Relaxed surfaces of Zr3SiN (Cmcm)

Miller indices refer to the conventional cell with roughly a = 3.4 Å, b = 11.1 Å, c = 8.7 Å. A slab's termination, or an adsorbate's site, needn't be the most stable one. Unless it was free, the lattice is the bulk crystal's, which may come from another functional.

A (131) slab (10 N, 10 Si and 30 Zr atoms), relaxed in r2SCAN with the first 19 atoms held:
50
Lattice="7.6185 0 0 2.3746 8.969 0 0 0 26.5015" pbc="T T F"
N 5.244 7.537 11.321
Zr 2.993 7.896 11.709
Zr 3.351 0.504 12.362
Zr 5.12 3.206 12.405
Si 6.057 0.46 12.511
N 2.869 2.695 12.536
Si 7.3 4.929 12.562
Zr 0.619 2.183 12.668
Zr 2.387 4.885 12.711
Zr 5.12 6.462 13.364
N 2.869 6.821 13.752
Zr 8.237 7.18 14.14
Zr 2.745 2.49 14.836
Zr 3.351 8.757 14.793
Si 6.057 8.713 14.942
N 8.113 1.979 14.967
Si 4.926 4.213 14.993
Zr 5.862 1.467 15.099
Zr 7.631 4.169 15.142
Zr 0.654 2.062 7.628
Si 3.286 2.103 7.56
Si 4.485 6.41 7.635
N 7.629 4.116 7.684
Zr 2.23 4.692 7.684
Zr 5.381 3.705 7.938
Zr 7.153 6.264 7.971
Zr 2.17 7.844 8.596
N 7.588 8.155 8.967
Zr 5.363 8.653 9.21
Zr 5.701 1.174 9.858
Zr 7.499 3.892 10.044
Si 0.803 1.145 10.074
N 5.244 3.421 10.126
Zr 2.985 2.909 10.217
Si 2.048 5.653 10.165
Zr 4.767 5.621 10.299
Zr 7.466 7.18 11.001
Zr 2.76 5.714 15.87
N 8.146 6.096 16.212
Zr 5.837 6.504 16.563
Zr 8.003 1.812 17.209
Zr 8.613 8.052 17.175
Zr 3.591 0.748 17.447
N 5.801 1.224 17.42
Zr 5.295 3.381 17.449
Si 3.667 8.051 17.439
Si 2.597 3.415 17.838
Zr 7.91 5.039 18.131
N 5.789 5.234 18.481
Zr 3.855 5.76 18.834

A (011) slab (8 N, 8 Si and 24 Zr atoms), relaxed in r2SCAN:
40
Lattice="3.4729 0 0 0 14.0584 0 0 0 27.8005" pbc="T T F"
Zr 1.736 10.608 7.627
Zr 0 13.247 7.617
Zr 0 2.97 8.387
N 1.736 4.358 8.667
Si 1.736 0.838 8.846
N 0 11.414 8.786
Si 1.736 8.028 8.864
Zr 0 5.842 9.243
Zr 1.736 12.335 10.064
Zr 0 9.644 10.159
Zr 1.736 3.613 10.886
Zr 0 0.906 10.959
Zr 1.736 7.353 11.643
Si 0 5.257 12.146
N 1.736 1.796 12.195
N 0 8.776 12.215
Si 0 12.326 12.247
Zr 1.736 10.222 12.758
Zr 0 2.654 13.464
Zr 1.736 14.005 13.498
Zr 1.736 5.27 14.336
Zr 0 7.978 14.302
Zr 0 11.761 15.042
N 0 6.128 15.605
Si 1.736 9.657 15.553
N 1.736 13.207 15.586
Si 1.736 2.667 15.654
Zr 0 0.571 16.157
Zr 1.736 7.019 16.841
Zr 0 4.311 16.915
Zr 1.736 12.339 17.642
Zr 0 9.648 17.737
Zr 1.736 2.083 18.558
Si 0 13.955 18.937
Si 0 7.086 18.955
N 1.736 10.569 19.014
N 0 3.567 19.134
Zr 1.736 4.954 19.414
Zr 1.736 8.736 20.183
Zr 0 11.374 20.174

A (132) slab (10 N, 10 Si and 30 Zr atoms), relaxed in r2SCAN:
50
Lattice="7.6185 0 0 -2.8692 9.9855 0 0 0 25.1393" pbc="T T F"
Si 3.246 1.763 7.576
Zr 0.62 1.651 7.672
Zr 4.301 8.416 7.865
N -0.015 3.674 8.18
Zr 5.392 3.183 8.343
Zr 2.177 4.203 8.307
N 2.347 8.667 8.411
Zr 0.213 9.02 8.634
Si 4.494 5.821 8.684
Zr -0.469 5.716 8.973
Zr 5.719 0.367 9.7
Si 0.824 0.199 9.81
Zr 2.26 7.098 9.911
N 0.013 7.404 10.318
Zr 2.967 1.902 10.362
N 5.224 2.449 10.415
Zr -0.117 2.907 10.447
Zr 5.38 7.646 10.78
Si 2.05 4.549 10.964
Zr 4.77 4.52 11.116
Zr 0.478 9.038 11.841
Si 3.194 8.941 11.985
Zr -0.123 5.875 12.128
Zr 0.628 0.6 12.57
N 2.869 1.134 12.57
Zr 5.111 1.668 12.569
N 5.244 6.127 12.57
Zr 2.993 6.378 13.012
Si -0.325 3.313 13.155
Zr 2.392 3.216 13.298
Zr -1.901 7.734 14.024
Si 0.819 7.704 14.176
Zr 5.107 4.607 14.36
Zr 2.986 9.346 14.692
N -2.355 9.804 14.725
Zr 2.772 0.366 14.777
N 2.856 4.849 14.821
Zr 0.609 5.156 15.228
Si 4.914 2.069 15.329
Zr 0.019 1.901 15.44
Zr 3.338 6.537 16.166
Zr 2.656 3.234 16.505
Si -1.625 6.432 16.455
N 0.523 3.587 16.728
Zr 0.692 8.05 16.832
Zr -2.523 9.071 16.796
N 2.884 8.58 16.959
Zr 6.187 3.838 17.274
Zr 5.118 0.617 17.467
Si 2.492 0.505 17.563
